Relaxed surfaces of Sc2Ti2O7 (C2/c)

Miller indices refer to the conventional cell with roughly a = 12.0 Å, b = 7.3 Å, c = 11.0 Å, beta = 98.7°. A slab's termination, or an adsorbate's site, needn't be the most stable one. Unless it was free, the lattice is the bulk crystal's, which may come from another functional.

A (110) slab (56 O, 16 Sc and 16 Ti atoms), relaxed in r2SCAN:
88
Lattice="7.03 0 0 -1.3683 10.9431 0 0 0 28.1388" pbc="T T F"
O 5.489 7.895 7.23
O 1.518 8.374 7.191
O 0.349 5.883 8.068
Ti 0.13 7.663 8.12
Sc 1.854 10.039 8.154
Ti 4.241 7.691 8.464
O 3.499 6.029 8.575
O 0.113 9.743 8.928
O 3.517 9.315 8.974
O 5.134 2.91 9.488
Sc 1.636 5.495 9.563
O 3.534 0.502 9.737
Sc 5.004 5.038 9.742
O 5.517 7.195 9.751
O 1.197 7.492 9.852
O 1.483 2.009 10.055
Ti 3.429 2.323 10.186
O 3.104 4.183 10.268
O 6.351 0.682 10.439
Ti -0.275 2.445 10.447
O -0.014 4.443 10.403
Sc -0.065 10.757 10.597
Sc 3.588 10.185 10.902
O 3.422 8.007 11.379
O 5.604 9.37 11.355
Ti 1.593 7.761 11.583
Ti 5.203 7.672 11.671
O 1.453 9.688 11.66
O 4.993 5.523 11.753
O 1.814 5.815 11.79
O 3.676 2.348 11.963
O 6.628 2.649 12.325
Sc -0.03 4.957 12.435
Sc 3.31 4.56 12.537
O -0.116 7.205 12.494
O 3.548 10.865 12.901
O 1.285 0.378 13.095
Ti 4.754 1.927 13.472
O 1.508 3.827 13.559
O 1.856 8.098 13.631
Ti 0.897 2.017 13.716
O 4.824 8.14 13.662
Sc 1.734 10.274 13.726
O 4.727 3.662 13.956
O 3.427 5.835 14.183
Ti 0.227 7.48 14.423
Sc 5.052 10.166 14.412
O 3.331 1.357 14.476
O 6.299 1.399 14.508
O -0.384 5.669 14.58
Ti 3.401 7.57 14.667
O -0.161 9.119 15.044
O 3.239 9.574 15.238
O 1.241 2.291 15.645
Sc 4.845 4.937 15.602
Sc 1.154 4.54 15.704
O 1.526 6.848 15.814
O 4.479 7.148 16.176
O 6.341 3.682 16.348
O 3.162 3.974 16.386
Ti 2.952 1.825 16.468
O 5.333 10.751 16.479
Ti 6.562 1.735 16.556
O 2.551 0.126 16.783
O 4.732 1.49 16.76
Sc 3.199 10.255 17.237
Sc -0.178 9.683 17.542
O 1.138 5.054 17.736
Ti 1.399 7.052 17.691
O 1.804 8.815 17.7
O 5.051 5.314 17.871
Ti 4.725 7.174 17.953
O -0.358 7.488 18.083
O -0.072 2.005 18.286
O 2.638 2.302 18.388
Sc 3.151 4.458 18.397
O 4.621 8.994 18.402
Sc 6.519 4.002 18.575
O 3.021 6.587 18.651
O 4.637 0.182 19.165
O -0.357 10.697 19.211
O 4.656 3.468 19.564
Ti 3.913 1.805 19.674
Ti 0.995 1.833 20.019
Sc 4.932 10.401 19.985
O 0.776 3.614 20.071
O 6.637 1.123 20.947
O 2.666 1.602 20.908

A (221) slab (112 O, 32 Sc and 32 Ti atoms), relaxed in r2SCAN with the first 76 atoms held:
176
Lattice="7.03 0 0 1.119 23.2261 0 0 0 26.1527" pbc="T T F"
O 7.293 7.09 10.866
O 7.536 12.876 10.922
O 0.365 1.081 11.002
O 1.94 3.595 11.044
O 4.344 18.265 10.957
Ti 0.723 8.879 11.139
O 1.134 18.461 11.11
Ti 4.561 20.304 11.333
Sc 2.356 11.694 11.362
O 2.764 20.73 11.413
O 3.203 1.212 11.485
Ti 4.125 8.873 11.48
Sc 2.695 17.134 11.511
Sc 6.321 17.477 11.464
Sc 5.218 0.31 11.628
Ti 0.147 2.907 11.592
Ti 8.002 20.319 11.614
Sc 2.931 22.916 11.578
Sc 1.828 5.749 11.742
Sc 5.454 6.092 11.695
Ti 4.024 14.354 11.726
O 4.946 22.014 11.721
O 5.385 2.496 11.793
Sc 5.793 11.532 11.844
Ti 3.588 2.922 11.874
O 7.015 4.765 12.096
Ti 7.426 14.347 12.067
O 3.806 4.961 12.249
O 6.209 19.631 12.162
O 7.784 22.145 12.204
O 0.613 10.35 12.284
O 0.856 16.136 12.34
O 2.182 7.784 12.421
O 2.464 13.592 12.418
O 3.915 10.673 12.509
O 5.669 13.679 12.56
O 4 15.837 12.739
O 5 7.932 12.81
O 0.662 2.607 13.343
O 2.78 17.928 13.414
O 1.112 20.086 13.593
O 2.865 23.092 13.644
O 3.48 2.755 13.732
O 4.317 20.173 13.735
O 5.925 17.629 13.813
O 5.048 0.189 13.869
O 1.856 5.578 13.904
O 6.027 11.62 13.949
O 7.602 14.134 13.991
O 5.677 5.774 14.056
Ti 6.385 19.418 14.086
Ti 2.074 7.616 14.279
Sc 8.018 22.233 14.308
Sc 3.834 4.79 14.411
O 7.307 8.043 14.359
O 1.834 11.751 14.432
Ti 2.757 19.412 14.426
Sc 7.238 4.447 14.457
Sc 7.474 10.229 14.525
Ti 5.809 13.446 14.539
Ti 5.515 7.632 14.561
Sc 3.85 10.849 14.575
Sc 4.085 16.631 14.642
Ti 1.536 1.666 14.673
O 2.459 9.327 14.667
O 4.017 13.035 14.74
Sc 7.49 16.288 14.688
Ti 2.22 13.461 14.82
Sc 4.424 22.071 14.791
Ti 4.939 1.66 15.013
O 5.647 15.304 15.043
O 3.722 6.943 15.109
O 5.297 9.458 15.15
O 2.437 15.5 15.196
O 6.275 20.889 15.23
O 5.399 3.449 15.287
O 4.331 4.925 7.48
O 4.911 22.202 7.535
O 6.797 19.922 7.593
O 5.451 2.055 7.843
O 1.158 22.407 7.849
O 0.376 4.728 7.9
O 2.687 8.122 7.974
O 2.75 13.805 7.977
O 5.746 7.938 8.08
O 6.623 11.277 8.123
O 4.436 16.267 8.097
O 2.796 19.748 8.138
O 1.856 2.123 8.282
O 4.141 10.407 8.334
Ti 6.663 21.558 8.314
Ti 3.481 21.515 8.372
Ti 5.363 3.845 8.475
O 0.776 15.253 8.515
Sc 3.927 6.513 8.602
O 5.696 13.799 8.585
Ti 2.741 15.571 8.614
Ti 2.43 9.662 8.729
Ti 5.879 9.679 8.651
Sc 4.117 12.483 8.663
Sc 0.654 12.972 8.705
Sc 3.749 1.298 8.797
Sc 7.203 6.503 8.819
Sc 7.066 1.043 8.882
Sc 4.247 18.384 8.857
Sc 0.947 18.935 8.876
Ti 1.59 3.796 9.02
Ti 6.061 15.616 8.955
O 2.398 17.389 9.098
O 0.64 9.138 9.284
O 2.12 11.653 9.25
O 6.32 17.595 9.327
O 2.125 5.709 9.501
O 4.772 20.45 9.495
O 3.208 22.888 9.489
O 5.24 0.093 9.614
O 3.949 3.185 9.585
O 5.57 5.545 9.638
O 6.937 3.157 9.676
O 7.497 20.686 9.895
O 3.074 15.26 10.385
O 4.152 7.448 10.465
O 2.54 9.57 10.623
O 5.663 9.743 10.635
O 4.24 12.555 10.684
O 5.982 15.405 10.801
O 7.829 18.36 15.352
O 7.029 0.795 15.517
O 3.121 0.969 15.53
O 2.541 21.211 15.469
O 1.51 3.091 15.688
O 3.707 18.505 15.768
O 6.314 13.079 16.257
O 7.122 4.994 16.515
O 5.755 7.382 16.476
O 7.452 10.446 16.539
O 1.713 7.354 16.568
O 3.537 4.83 16.652
O 3.573 10.877 16.663
O 2.009 13.315 16.658
O 7.491 16.17 16.826
O 5.022 1.401 16.869
O 4.661 22.112 16.902
Ti 4.071 6.743 17.132
O 4.383 16.376 17.054
Ti 7.75 18.149 17.198
Sc 5.488 4.036 17.334
Sc 5.626 9.496 17.271
Sc 5.834 14.83 17.277
Sc 2.534 15.381 17.296
Ti 3.232 0.877 17.423
Sc 1.912 9.241 17.355
Sc 6.127 20.793 17.448
Ti 6.812 0.86 17.501
Ti 4.04 18.194 17.538
Sc 2.664 21.282 17.49
Sc 1.735 4.026 17.55
O 6.005 18.512 17.638
O 1.085 19.966 17.567
Ti 7.329 6.694 17.677
O 1.521 0.132 17.818
Ti 3.3 12.25 17.781
Ti 7.148 12.207 17.839
O 3.805 8.416 17.87
O 3.984 14.017 18.015
O 7.187 22.489 18.03
O 6.946 2.6 18.073
O 2.345 17.498 18.056
O 2.974 2.417 18.178
O 4.031 19.96 18.176
O 5.286 5.811 18.252
O 7.241 8.484 18.31
O 5.623 11.358 18.304
O 1.869 11.563 18.618
O 7.014 13.844 18.559
O 1.331 5.614 18.672

A (20-1) slab (56 O, 16 Sc and 16 Ti atoms), relaxed in r2SCAN with the first 38 atoms held:
88
Lattice="7.3628 0 0 -3.6814 11.7581 0 0 0 25.5126" pbc="T T F"
O 2.923 9.991 10.635
O 4.603 7.071 10.729
O 2.796 3.807 10.896
O -1.557 9.527 10.889
Sc -2.803 11.147 11.172
Sc 4.839 4.98 11.277
Ti -1.166 7.833 11.341
Ti 3.341 2.083 11.367
Ti 6.429 2.083 11.367
Ti 2.515 8.092 11.393
Sc 1.158 10.945 11.457
Sc 0.878 4.778 11.562
O 2.796 0.36 11.837
O 2.125 6.398 11.845
O 0.922 8.854 12.005
O -0.758 5.934 12.099
O 4.85 2.932 12.248
O 6.375 0.387 12.289
O 0.286 2.883 12.505
O 3.396 8.279 13.007
O -2.694 10.775 13.224
O -1.169 8.23 13.264
O 4.439 5.228 13.414
O 2.759 2.308 13.507
O 1.557 4.764 13.668
O 0.885 10.802 13.675
Sc 2.803 6.384 13.951
Sc 2.524 0.217 14.056
Ti 1.166 3.07 14.12
Ti -2.747 9.079 14.146
Ti 0.341 9.079 14.146
Ti 4.848 3.329 14.172
Sc -1.158 6.182 14.236
Sc 6.485 0.015 14.341
O 5.238 1.635 14.623
O 0.885 7.356 14.616
O -0.922 4.091 14.784
O 0.758 1.172 14.877
O -0.399 5.891 7.459
O 2.574 6.023 7.717
O 0.742 8.67 7.698
O 0.883 2.932 7.929
O 6.181 0.02 8.038
O 5.274 2.591 7.98
O 4.746 8.296 8.095
Ti 0.852 6.82 8.294
Sc -0.765 4.181 8.442
Ti 4.798 1.04 8.583
Ti 1.198 1.196 8.631
Sc 2.202 9.806 8.635
O -2.071 11.201 8.567
Sc 2.525 4.128 8.756
Ti 3.949 6.886 8.782
Sc -0.948 9.391 8.794
O 2.89 1.813 9.142
O 4.514 5.059 9.147
O 0.59 10.69 9.45
O 0.979 5.15 9.509
O 2.426 7.79 9.484
O -0.289 7.572 9.767
O 0.434 1.242 10.278
O 4.909 1.261 10.464
O -0.951 3.744 10.454
O -1.227 9.901 15.049
O 4.632 7.419 15.059
O 3.247 9.92 15.235
O 3.971 3.59 15.746
O 1.256 3.372 16.029
O 2.703 6.013 16.003
O 3.092 0.473 16.063
O -0.833 6.103 16.366
O 0.792 9.349 16.37
Sc 4.629 1.771 16.719
Ti -0.267 4.276 16.73
Sc 1.156 7.034 16.756
Sc 1.48 1.356 16.878
Ti 2.483 9.966 16.881
Ti -1.116 10.122 16.929
O 2.071 11.719 16.945
Sc 4.446 6.981 17.071
Ti 2.829 4.343 17.218
O 6.298 2.866 17.417
O -1.592 8.571 17.533
O -2.5 11.142 17.475
O 2.798 8.23 17.584
O 2.939 2.492 17.815
O 1.108 5.139 17.796
O 4.08 5.271 18.054

A (010) slab (84 O, 24 Sc and 24 Ti atoms), relaxed in r2SCAN with the first 48 atoms held:
132
Lattice="11.0283 0 0 1.7445 11.8504 0 0 0 25.3759" pbc="T T F"
O 1.601 3.338 10.563
O 5.657 8.512 10.563
O 10.299 2.587 11.131
O 7.988 9.263 11.131
O 7.982 1.189 11.519
Sc 5.724 1.382 11.53
Ti 8.608 3.05 11.522
Ti 9.679 8.8 11.522
Sc 12.563 10.469 11.53
O 10.305 10.661 11.519
O 5.559 5.867 11.7
O 1.699 5.984 11.7
O 1.032 0.462 11.803
O 3.642 1.962 11.766
Sc 11.373 4.399 11.81
Ti 3.629 5.925 11.754
Sc 6.914 7.452 11.81
O 3.617 9.889 11.766
O 6.227 11.388 11.803
O 6.587 3.353 11.93
O 11.7 8.498 11.93
Ti 2.757 0 12.347
O 9.26 4.539 12.402
O 9.027 7.311 12.402
Ti 8.271 0 13.029
O 3.746 4.539 12.973
O 3.512 7.311 12.973
O 1.073 3.353 13.446
O 6.186 8.498 13.446
O 6.546 0.462 13.573
O 9.156 1.962 13.61
Sc 5.858 4.399 13.566
Ti 9.143 5.925 13.622
Sc 1.4 7.452 13.566
O 9.131 9.889 13.61
O 11.741 11.388 13.573
O 11.074 5.867 13.675
O 7.213 5.984 13.675
Sc 0.21 1.382 13.846
Sc 7.049 10.469 13.846
O 2.468 1.189 13.857
Ti 3.094 3.05 13.854
Ti 4.164 8.8 13.854
O 4.79 10.661 13.857
O 4.785 2.587 14.244
O 2.474 9.263 14.244
O 7.116 3.338 14.813
O 11.171 8.512 14.813
O 7.329 2.962 7.225
O 10.958 8.888 7.225
O 4.437 0.561 7.479
O 2.822 11.289 7.479
O 9.739 4.795 7.832
O 8.548 7.055 7.832
Ti 2.757 0 7.996
Ti 8.844 3.12 8.132
Ti 9.443 8.73 8.132
Sc 6.103 1.526 8.18
Sc 12.184 10.324 8.18
O 2.859 3.929 8.284
O 4.4 7.921 8.284
O 10.781 2.57 8.366
O 5.477 5.61 8.447
O 1.781 6.24 8.447
O 7.506 9.281 8.366
Sc 0.8 4.358 8.57
Sc 6.459 7.493 8.57
Ti 3.629 5.925 8.733
O 8.302 1.385 8.772
O 9.985 10.466 8.772
O 2.409 1.317 9.206
Ti 9.143 5.925 9.197
O 4.85 10.534 9.206
O 5.287 2.616 9.642
O 1.972 9.234 9.642
O 8.24 3.954 9.784
O 10.047 7.896 9.784
Ti 8.271 0 9.906
O 6.262 0.162 9.855
Sc 0.471 1.507 9.943
Ti 3.277 2.926 9.867
Ti 3.982 8.925 9.867
Sc 6.787 10.344 9.943
O 12.025 11.688 9.855
O 10.8 5.469 10.053
O 7.487 6.381 10.053
Sc 6.11 4.608 10.17
Sc 1.149 7.242 10.17
O 3.928 4.723 10.274
O 3.33 7.128 10.274
O 9.442 4.723 15.102
O 8.845 7.128 15.102
Sc 11.624 4.608 15.206
Sc 6.663 7.242 15.206
O 5.286 5.469 15.323
O 1.973 6.381 15.323
Sc 5.985 1.507 15.433
Sc 12.302 10.344 15.433
Ti 2.757 0 15.469
O 0.748 0.162 15.521
Ti 8.791 2.926 15.509
Ti 9.496 8.925 15.509
O 6.511 11.688 15.521
O 2.726 3.954 15.592
O 4.533 7.896 15.592
O 10.801 2.616 15.734
O 7.486 9.234 15.734
O 7.923 1.317 16.17
Ti 3.629 5.925 16.178
O 10.364 10.534 16.17
O 2.788 1.385 16.603
Ti 9.143 5.925 16.643
O 4.471 10.466 16.603
Sc 6.314 4.358 16.806
Sc 11.973 7.493 16.806
O 10.992 5.61 16.929
O 7.295 6.24 16.929
O 5.267 2.57 17.009
O 1.992 9.281 17.009
O 8.373 3.929 17.092
O 9.914 7.921 17.092
Sc 0.589 1.526 17.196
Ti 3.33 3.12 17.244
Ti 3.929 8.73 17.244
Sc 6.67 10.324 17.196
Ti 8.271 0 17.38
O 4.225 4.795 17.544
O 3.034 7.055 17.544
O 9.951 0.561 17.897
O 8.336 11.289 17.897
O 1.815 2.962 18.151
O 5.444 8.888 18.151
